Relaxed structures from a DFT study of CH3 adsorbed on Ru(0001) precovered with 1.3 (EtCp) per nm²

They can include metastable forms and reference structures, such as a clean host or a free molecule. Learned potentials proposed many of the starting structures, and made any amorphous part.

A slab (C15H21Ru100), relaxed in rev-vdW-DF2 with the first 50 atoms held:
136
Lattice="13.5531 0 0 -6.7765 11.7373 0 0 0 25" pbc="T T F"
Ru 0 1.565 6
Ru 2.711 1.565 6
Ru 5.421 1.565 6
Ru 8.132 1.565 6
Ru 10.842 1.565 6
Ru -1.355 3.912 6
Ru 1.355 3.912 6
Ru 4.066 3.912 6
Ru 6.777 3.912 6
Ru 9.487 3.912 6
Ru -2.711 6.26 6
Ru 0 6.26 6
Ru 2.711 6.26 6
Ru 5.421 6.26 6
Ru 8.132 6.26 6
Ru -4.066 8.607 6
Ru -1.355 8.607 6
Ru 1.355 8.607 6
Ru 4.066 8.607 6
Ru 6.776 8.607 6
Ru -5.421 10.955 6
Ru -2.711 10.955 6
Ru 0 10.955 6
Ru 2.711 10.955 6
Ru 5.421 10.955 6
Ru 1.355 0.782 8.138
Ru 4.066 0.782 8.138
Ru 6.777 0.782 8.138
Ru 9.487 0.782 8.138
Ru 12.198 0.782 8.138
Ru 0 3.13 8.138
Ru 2.711 3.13 8.138
Ru 5.421 3.13 8.138
Ru 8.132 3.13 8.138
Ru 10.843 3.13 8.138
Ru -1.355 5.477 8.138
Ru 1.355 5.477 8.138
Ru 4.066 5.477 8.138
Ru 6.777 5.477 8.138
Ru 9.487 5.477 8.138
Ru -2.711 7.825 8.138
Ru 0 7.825 8.138
Ru 2.711 7.825 8.138
Ru 5.421 7.825 8.138
Ru 8.132 7.825 8.138
Ru -4.066 10.172 8.138
Ru -1.355 10.172 8.138
Ru 1.355 10.172 8.138
Ru 4.066 10.172 8.138
Ru 6.777 10.172 8.138
Ru -0.002 1.567 10.262
Ru 2.709 1.567 10.27
Ru 5.424 1.566 10.284
Ru 8.133 1.566 10.286
Ru 10.85 1.561 10.284
Ru -1.353 3.916 10.258
Ru 1.357 3.917 10.267
Ru 4.073 3.914 10.28
Ru 6.776 3.91 10.261
Ru 9.487 3.92 10.285
Ru -2.707 6.257 10.274
Ru 0 6.257 10.268
Ru 2.706 6.258 10.256
Ru 5.413 6.261 10.271
Ru 8.135 6.256 10.267
Ru -4.062 8.609 10.275
Ru -1.348 8.612 10.282
Ru 1.354 8.61 10.274
Ru 4.062 8.611 10.285
Ru 6.776 8.599 10.282
Ru -5.416 10.953 10.267
Ru -2.711 10.955 10.267
Ru 0.001 10.954 10.277
Ru 2.71 10.955 10.264
Ru 5.41 10.959 10.273
Ru 1.377 0.77 12.34
Ru 4.093 0.778 12.335
Ru 6.773 0.778 12.341
Ru 9.469 0.781 12.337
Ru 2.748 3.126 12.321
Ru 5.41 3.113 12.331
Ru 8.131 3.087 12.325
Ru 10.824 3.136 12.315
Ru -1.324 5.473 12.323
Ru -2.661 7.841 12.343
Ru -0.014 7.847 12.325
Ru 5.396 7.836 12.317
Ru 8.139 7.831 12.346
Ru 6.757 10.146 12.339
Ru -4.024 10.188 12.323
Ru -1.355 10.186 12.34
Ru 1.357 10.177 12.339
Ru 4.024 10.159 12.33
Ru 12.18 0.789 12.395
Ru -0.006 3.134 12.413
Ru 1.355 5.508 12.369
Ru 4.036 5.471 12.371
Ru 6.777 5.467 12.409
Ru 9.495 5.464 12.408
Ru 2.713 7.819 12.379
C 2.69 6.268 14.068
H 6.679 9.864 14.286
H -2.504 7.956 14.408
C 1.11 0.995 14.469
C 0.862 2.442 14.474
C -0.557 2.667 14.533
C 7.454 5.145 14.53
H 3.582 5.735 14.496
H 1.785 5.759 14.5
C 6.946 6.488 14.479
H 2.693 7.305 14.501
C 8.083 7.424 14.468
C -0.195 0.339 14.555
C 12.335 1.345 14.559
C 8.93 5.228 14.566
C 9.301 6.612 14.565
H -1.6 5.579 14.712
H 1.606 3.158 14.831
H 5.957 6.776 14.843
H 4.27 10.46 14.917
H 1.983 0.569 14.972
H 11.349 1.194 15
H -1.008 3.546 14.991
H 6.908 4.3 14.951
H 9.544 4.436 14.997
H 8.037 8.365 15.023
C -2.982 7.204 15.113
C 6.436 10.67 15.059
C -1.918 6.219 15.561
C 5.082 10.314 15.655
H 7.245 10.498 15.796
H -1.022 6.747 15.918
H -3.266 7.866 15.955
H 5.058 9.259 15.964
H -2.288 5.562 16.364
H 4.861 10.94 16.532

A slab (C15H21Ru100), relaxed in rev-vdW-DF2 with the first 50 atoms held:
136
Lattice="13.5531 0 0 -6.7765 11.7373 0 0 0 25" pbc="T T F"
Ru 0 1.565 6
Ru 2.711 1.565 6
Ru 5.421 1.565 6
Ru 8.132 1.565 6
Ru 10.842 1.565 6
Ru -1.355 3.912 6
Ru 1.355 3.912 6
Ru 4.066 3.912 6
Ru 6.777 3.912 6
Ru 9.487 3.912 6
Ru -2.711 6.26 6
Ru 0 6.26 6
Ru 2.711 6.26 6
Ru 5.421 6.26 6
Ru 8.132 6.26 6
Ru -4.066 8.607 6
Ru -1.355 8.607 6
Ru 1.355 8.607 6
Ru 4.066 8.607 6
Ru 6.776 8.607 6
Ru -5.421 10.955 6
Ru -2.711 10.955 6
Ru 0 10.955 6
Ru 2.711 10.955 6
Ru 5.421 10.955 6
Ru 1.355 0.782 8.138
Ru 4.066 0.782 8.138
Ru 6.777 0.782 8.138
Ru 9.487 0.782 8.138
Ru 12.198 0.782 8.138
Ru 0 3.13 8.138
Ru 2.711 3.13 8.138
Ru 5.421 3.13 8.138
Ru 8.132 3.13 8.138
Ru 10.843 3.13 8.138
Ru -1.355 5.477 8.138
Ru 1.355 5.477 8.138
Ru 4.066 5.477 8.138
Ru 6.777 5.477 8.138
Ru 9.487 5.477 8.138
Ru -2.711 7.825 8.138
Ru 0 7.825 8.138
Ru 2.711 7.825 8.138
Ru 5.421 7.825 8.138
Ru 8.132 7.825 8.138
Ru -4.066 10.172 8.138
Ru -1.355 10.172 8.138
Ru 1.355 10.172 8.138
Ru 4.066 10.172 8.138
Ru 6.777 10.172 8.138
Ru 10.836 1.562 10.235
Ru 0 1.562 10.266
Ru 2.712 1.563 10.271
Ru 5.419 1.57 10.272
Ru 8.125 1.568 10.279
Ru -1.348 3.913 10.271
Ru 1.355 3.913 10.281
Ru 4.068 3.911 10.272
Ru 6.767 3.912 10.26
Ru 9.492 3.921 10.272
Ru -2.704 6.258 10.278
Ru -0.001 6.262 10.277
Ru 2.709 6.263 10.284
Ru 5.417 6.259 10.271
Ru 8.142 6.269 10.271
Ru -4.068 8.611 10.28
Ru -1.35 8.61 10.274
Ru 1.351 8.611 10.272
Ru 4.064 8.609 10.278
Ru 6.784 8.612 10.271
Ru 2.71 10.95 10.278
Ru -5.427 10.962 10.268
Ru -2.706 10.962 10.28
Ru 0.004 10.957 10.276
Ru 5.422 10.955 10.274
Ru 6.78 0.746 12.325
Ru 9.463 0.746 12.331
Ru 1.39 0.774 12.324
Ru 4.049 0.809 12.333
Ru 2.722 3.121 12.33
Ru 8.12 3.123 12.349
Ru -1.354 5.505 12.33
Ru 1.366 5.5 12.333
Ru 4.024 5.5 12.328
Ru 6.762 5.504 12.348
Ru 9.518 5.516 12.331
Ru 0.038 7.8 12.337
Ru 2.703 7.833 12.343
Ru 5.42 7.85 12.327
Ru 8.103 7.845 12.335
Ru 4.059 10.141 12.333
Ru 6.783 10.145 12.327
Ru 1.374 10.178 12.341
Ru 12.202 0.763 12.37
Ru 0.029 3.131 12.431
Ru 10.863 3.136 12.356
Ru -2.711 7.842 12.37
Ru -4.041 10.168 12.37
Ru -1.366 10.171 12.368
Ru 5.424 3.122 12.457
C -2.702 9.393 14.062
C 11.183 1.694 14.405
C 7.914 4.528 14.393
C 12.484 1.039 14.492
C -0.077 2.141 14.508
C 7.706 3.095 14.476
C 11.337 3.141 14.466
C -0.762 3.401 14.525
C 6.632 5.205 14.478
H -2.691 8.357 14.494
H -3.586 9.912 14.516
H -1.791 9.911 14.474
H 3.019 2.898 14.644
C 6.245 2.89 14.589
C 5.597 4.165 14.624
H 10.269 1.176 14.723
H 8.854 5.025 14.664
H 3.785 5.329 14.773
H 0.926 1.996 14.914
H 5.818 1.981 15.016
H 8.412 2.427 14.973
H 10.626 3.771 15.005
H -0.345 4.315 14.952
H 6.524 6.178 14.962
H 6.835 11.02 15.018
H 5.084 10.827 15.128
C 4.31 4.516 15.327
C 5.906 11.534 15.333
C 3.342 3.377 15.595
H 2.443 3.743 16.111
H 3.799 2.583 16.206
H 4.598 4.984 16.29
C 12.744 0.114 16.834
H 0.03 0.786 17.067
H 11.817 0.603 17.172
H 6.099 10.93 17.421

A slab (C15H21Ru100), relaxed in rev-vdW-DF2 with the first 50 atoms held:
136
Lattice="13.5531 0 0 -6.7765 11.7373 0 0 0 25" pbc="T T F"
Ru 0 1.565 6
Ru 2.711 1.565 6
Ru 5.421 1.565 6
Ru 8.132 1.565 6
Ru 10.842 1.565 6
Ru -1.355 3.912 6
Ru 1.355 3.912 6
Ru 4.066 3.912 6
Ru 6.777 3.912 6
Ru 9.487 3.912 6
Ru -2.711 6.26 6
Ru 0 6.26 6
Ru 2.711 6.26 6
Ru 5.421 6.26 6
Ru 8.132 6.26 6
Ru -4.066 8.607 6
Ru -1.355 8.607 6
Ru 1.355 8.607 6
Ru 4.066 8.607 6
Ru 6.776 8.607 6
Ru -5.421 10.955 6
Ru -2.711 10.955 6
Ru 0 10.955 6
Ru 2.711 10.955 6
Ru 5.421 10.955 6
Ru 1.355 0.782 8.138
Ru 4.066 0.782 8.138
Ru 6.777 0.782 8.138
Ru 9.487 0.782 8.138
Ru 12.198 0.782 8.138
Ru 0 3.13 8.138
Ru 2.711 3.13 8.138
Ru 5.421 3.13 8.138
Ru 8.132 3.13 8.138
Ru 10.843 3.13 8.138
Ru -1.355 5.477 8.138
Ru 1.355 5.477 8.138
Ru 4.066 5.477 8.138
Ru 6.777 5.477 8.138
Ru 9.487 5.477 8.138
Ru -2.711 7.825 8.138
Ru 0 7.825 8.138
Ru 2.711 7.825 8.138
Ru 5.421 7.825 8.138
Ru 8.132 7.825 8.138
Ru -4.066 10.172 8.138
Ru -1.355 10.172 8.138
Ru 1.355 10.172 8.138
Ru 4.066 10.172 8.138
Ru 6.777 10.172 8.138
Ru 0.004 1.564 10.263
Ru 2.711 1.56 10.269
Ru 5.42 1.565 10.282
Ru 8.131 1.565 10.286
Ru 10.834 1.571 10.271
Ru -1.364 3.915 10.255
Ru 1.354 3.911 10.277
Ru 4.072 3.914 10.278
Ru 6.778 3.913 10.268
Ru 9.487 3.922 10.286
Ru -2.712 6.258 10.276
Ru -0.002 6.259 10.273
Ru 2.707 6.26 10.256
Ru 5.411 6.264 10.268
Ru 8.136 6.257 10.264
Ru -4.061 8.607 10.277
Ru -1.349 8.609 10.281
Ru 1.355 8.609 10.275
Ru 4.059 8.613 10.291
Ru 6.772 8.609 10.279
Ru -5.416 10.96 10.258
Ru -2.712 10.96 10.271
Ru 0.003 10.953 10.275
Ru 2.708 10.959 10.26
Ru 5.42 10.963 10.276
Ru 4.091 0.766 12.337
Ru 6.77 0.781 12.338
Ru 9.456 0.768 12.338
Ru 2.756 3.11 12.32
Ru 5.421 3.112 12.329
Ru 8.141 3.084 12.327
Ru 10.811 3.124 12.33
Ru -1.335 5.484 12.328
Ru -2.662 7.841 12.333
Ru -0.021 7.845 12.33
Ru 8.15 7.84 12.347
Ru 5.403 7.862 12.33
Ru -4.039 10.191 12.323
Ru -1.351 10.178 12.339
Ru 1.363 10.176 12.339
Ru 4.056 10.161 12.329
Ru 6.776 10.163 12.317
Ru 12.184 0.776 12.378
Ru 0.014 3.141 12.35
Ru 1.361 5.501 12.364
Ru 4.039 5.474 12.365
Ru 6.771 5.46 12.371
Ru 9.485 5.476 12.443
Ru 2.712 7.821 12.382
Ru 1.36 0.776 12.451
C 2.7 6.259 14.065
C 12.387 1.995 14.437
C 6.953 6.731 14.429
C 12.631 0.575 14.511
C 0.11 2.71 14.459
C 7.236 5.319 14.505
H 1.801 5.737 14.494
H 3.597 5.734 14.494
H 2.695 7.292 14.504
C 8.208 7.476 14.469
C 0.543 0.394 14.563
C 1.174 1.684 14.562
C 8.706 5.181 14.583
H -1.663 5.266 14.605
C 9.294 6.485 14.601
H 11.442 2.456 14.743
H 5.995 7.175 14.725
H -2.464 7.696 14.696
H 2.964 2.877 14.776
H 0.202 3.658 14.998
H 9.18 4.293 15.002
H 6.559 4.592 14.957
H 8.274 8.438 14.988
H -5.768 11.243 14.995
H 5.157 11.606 14.964
H 3.184 1.159 15.115
C 2.478 1.995 15.254
C -2.969 6.883 15.274
C -1.975 5.768 15.55
H -1.066 6.162 16.027
H -2.403 4.988 16.199
H -3.246 7.369 16.232
C 2.284 2.283 16.75
H 1.633 3.155 16.911
H 3.251 2.486 17.233
H 1.824 1.42 17.255

A slab (C15H21Ru100), relaxed in rev-vdW-DF2 with the first 50 atoms held:
136
Lattice="13.5531 0 0 -6.7765 11.7373 0 0 0 25" pbc="T T F"
Ru 0 1.565 6
Ru 2.711 1.565 6
Ru 5.421 1.565 6
Ru 8.132 1.565 6
Ru 10.842 1.565 6
Ru -1.355 3.912 6
Ru 1.355 3.912 6
Ru 4.066 3.912 6
Ru 6.777 3.912 6
Ru 9.487 3.912 6
Ru -2.711 6.26 6
Ru 0 6.26 6
Ru 2.711 6.26 6
Ru 5.421 6.26 6
Ru 8.132 6.26 6
Ru -4.066 8.607 6
Ru -1.355 8.607 6
Ru 1.355 8.607 6
Ru 4.066 8.607 6
Ru 6.776 8.607 6
Ru -5.421 10.955 6
Ru -2.711 10.955 6
Ru 0 10.955 6
Ru 2.711 10.955 6
Ru 5.421 10.955 6
Ru 1.355 0.782 8.138
Ru 4.066 0.782 8.138
Ru 6.777 0.782 8.138
Ru 9.487 0.782 8.138
Ru 12.198 0.782 8.138
Ru 0 3.13 8.138
Ru 2.711 3.13 8.138
Ru 5.421 3.13 8.138
Ru 8.132 3.13 8.138
Ru 10.843 3.13 8.138
Ru -1.355 5.477 8.138
Ru 1.355 5.477 8.138
Ru 4.066 5.477 8.138
Ru 6.777 5.477 8.138
Ru 9.487 5.477 8.138
Ru -2.711 7.825 8.138
Ru 0 7.825 8.138
Ru 2.711 7.825 8.138
Ru 5.421 7.825 8.138
Ru 8.132 7.825 8.138
Ru -4.066 10.172 8.138
Ru -1.355 10.172 8.138
Ru 1.355 10.172 8.138
Ru 4.066 10.172 8.138
Ru 6.777 10.172 8.138
Ru 5.42 1.562 10.242
Ru 0.001 1.574 10.283
Ru 2.707 1.562 10.274
Ru 8.13 1.562 10.273
Ru 10.843 1.566 10.273
Ru -1.355 3.905 10.277
Ru 1.349 3.911 10.258
Ru 4.069 3.921 10.259
Ru 6.784 3.914 10.253
Ru 9.484 3.912 10.285
Ru -2.715 6.256 10.281
Ru -0.004 6.262 10.271
Ru 2.719 6.263 10.272
Ru 5.423 6.262 10.284
Ru 8.139 6.261 10.274
Ru -4.072 8.606 10.272
Ru -1.353 8.604 10.28
Ru 1.356 8.61 10.272
Ru 4.068 8.611 10.275
Ru 6.78 8.613 10.271
Ru -5.431 10.957 10.277
Ru -2.709 10.96 10.278
Ru 0.007 10.959 10.277
Ru 2.711 10.953 10.277
Ru 5.426 10.952 10.279
Ru 1.357 0.739 12.324
Ru 4.053 0.788 12.325
Ru 9.522 0.766 12.324
Ru 12.191 0.764 12.337
Ru 5.434 3.13 12.333
Ru 10.844 3.116 12.331
Ru -1.399 5.489 12.337
Ru 1.348 5.504 12.337
Ru 4.103 5.509 12.332
Ru 6.779 5.509 12.332
Ru 9.487 5.491 12.333
Ru 0.035 7.837 12.325
Ru 5.422 7.823 12.341
Ru 8.1 7.801 12.335
Ru 2.723 7.855 12.335
Ru 1.37 10.134 12.33
Ru 4.076 10.169 12.341
Ru 6.767 10.174 12.344
Ru 6.792 0.755 12.421
Ru 0.007 3.118 12.427
Ru 2.7 3.116 12.36
Ru 8.151 3.124 12.425
Ru -2.721 7.841 12.365
Ru -1.374 10.129 12.351
Ru -4.047 10.171 12.365
C -2.716 9.383 14.069
C 5.772 2.863 14.438
C 2.543 4.44 14.403
C 7.338 1.059 14.55
C 5.936 1.399 14.461
C 8.08 2.346 14.53
C 2.199 3.037 14.489
C 7.131 3.422 14.488
C 1.324 5.234 14.472
H -1.628 5.48 14.477
H -2.741 8.347 14.501
H -3.614 9.914 14.488
H -1.815 9.879 14.515
C 0.722 2.965 14.587
C 0.206 4.298 14.61
H 11.252 3.002 14.733
H 3.518 4.854 14.686
H 5.147 0.734 14.83
H 7.337 4.431 14.852
H 0.207 2.107 15.021
H 2.839 2.292 14.965
H 9.067 2.437 14.984
H 4.966 3.335 15.006
H 1.306 6.215 14.954
H 2.136 11.421 15.05
H 0.522 10.712 15.085
C -1.104 4.763 15.177
C 1.089 11.623 15.344
C -2.083 3.677 15.588
H 10.522 4.117 15.928
H -0.873 5.413 16.044
H -1.675 3.051 16.397
C 7.79 0.141 16.856
H 8.369 1.034 17.137
H 6.75 0.3 17.178
H 1.419 11.023 17.415
